Relaxed crystal structures

BaU2O7 (I41/amd), relaxed in r2SCAN:
{"group": "I4_1/amd", "origin": 2, "cell": {"a": 7.16, "c": 11.995}, "sites": [["Ba", "4b", 0, 0.25, 0.375], ["U", "8c", 0, 0, 0], ["O", "16f", 0.2617, 0, 0], ["O", "8e", 0, 0.25, 0.0961], ["O", "4a", 0, 0.75, 0.125]]}

BaU2O7 (I4/mmm), relaxed in r2SCAN:
{"group": "I4/mmm", "cell": {"a": 4.294, "c": 16.096}, "sites": [["Ba", "2b", 0, 0, 0.5], ["U", "4e", 0, 0, 0.1362], ["O", "2a", 0, 0, 0], ["O", "8g", 0, 0.5, 0.1134], ["O", "4e", 0, 0, 0.2491]]}

Ba3Nb4O12 (P4/mmm), relaxed in r2SCAN:
{"group": "P4/mmm", "cell": {"a": 4.04, "c": 16.322}, "sites": [["Ba", "1b", 0, 0, 0.5], ["Ba", "2g", 0, 0, 0.241], ["Nb", "2h", 0.5, 0.5, 0.1159], ["Nb", "2h", 0.5, 0.5, 0.3727], ["O", "1c", 0.5, 0.5, 0], ["O", "4i", 0, 0.5, 0.128], ["O", "2h", 0.5, 0.5, 0.2498], ["O", "4i", 0, 0.5, 0.3749], ["O", "1d", 0.5, 0.5, 0.5]]}

Ba3Nb4O12 (P4mm), relaxed in r2SCAN:
{"group": "P4mm", "cell": {"a": 4.039, "c": 16.355}, "sites": [["Ba", "1a", 0, 0, 0.5], ["Ba", "1a", 0, 0, 0.2427], ["Ba", "1a", 0, 0, 0.7598], ["Nb", "1b", 0.5, 0.5, 0.1201], ["Nb", "1b", 0.5, 0.5, 0.3732], ["Nb", "1b", 0.5, 0.5, 0.6276], ["Nb", "1b", 0.5, 0.5, 0.8883], ["O", "1b", 0.5, 0.5, 0.0006], ["O", "2c", 0.5, 0, 0.1287], ["O", "2c", 0.5, 0, 0.8718], ["O", "1b", 0.5, 0.5, 0.2493], ["O", "1b", 0.5, 0.5, 0.748], ["O", "2c", 0.5, 0, 0.375], ["O", "2c", 0.5, 0, 0.6246], ["O", "1b", 0.5, 0.5, 0.5009]]}

Cs2Os2O9 (R-3m), relaxed in r2SCAN:
{"group": "R-3m", "cell": {"a": 6.465, "c": 22.321}, "sites": [["Cs", "6c", 0, 0, 0.2996], ["Os", "6c", 0, 0, 0.0885], ["O", "3a", 0, 0, 0], ["O", "6c", 0, 0, 0.1661], ["O", "18h", 0.1545, 0.8455, 0.0806]]}

Cs2Os2O9 (Cm), relaxed in r2SCAN:
{"group": "Cm", "cell": {"a": 14.096, "b": 6.014, "c": 10.517, "beta": 134.74}, "sites": [["Cs", "2a", 0, 0, 0], ["Cs", "2a", 0.4836, 0, 0.5083], ["Os", "2a", 0.7885, 0, 1.117], ["Os", "2a", 0.7878, 0, 0.4722], ["O", "2a", 0.235, -0.5, 0.5806], ["O", "2a", 0.7273, 0, 0.9032], ["O", "2a", 0.6302, 0, 0.0368], ["O", "2a", 0.9571, 0, 0.668], ["O", "2a", 0.8553, 0, 0.357], ["O", "4b", 0.3769, 0.2545, 1.1831], ["O", "4b", 0.2115, 0.2525, 0.3586]]}
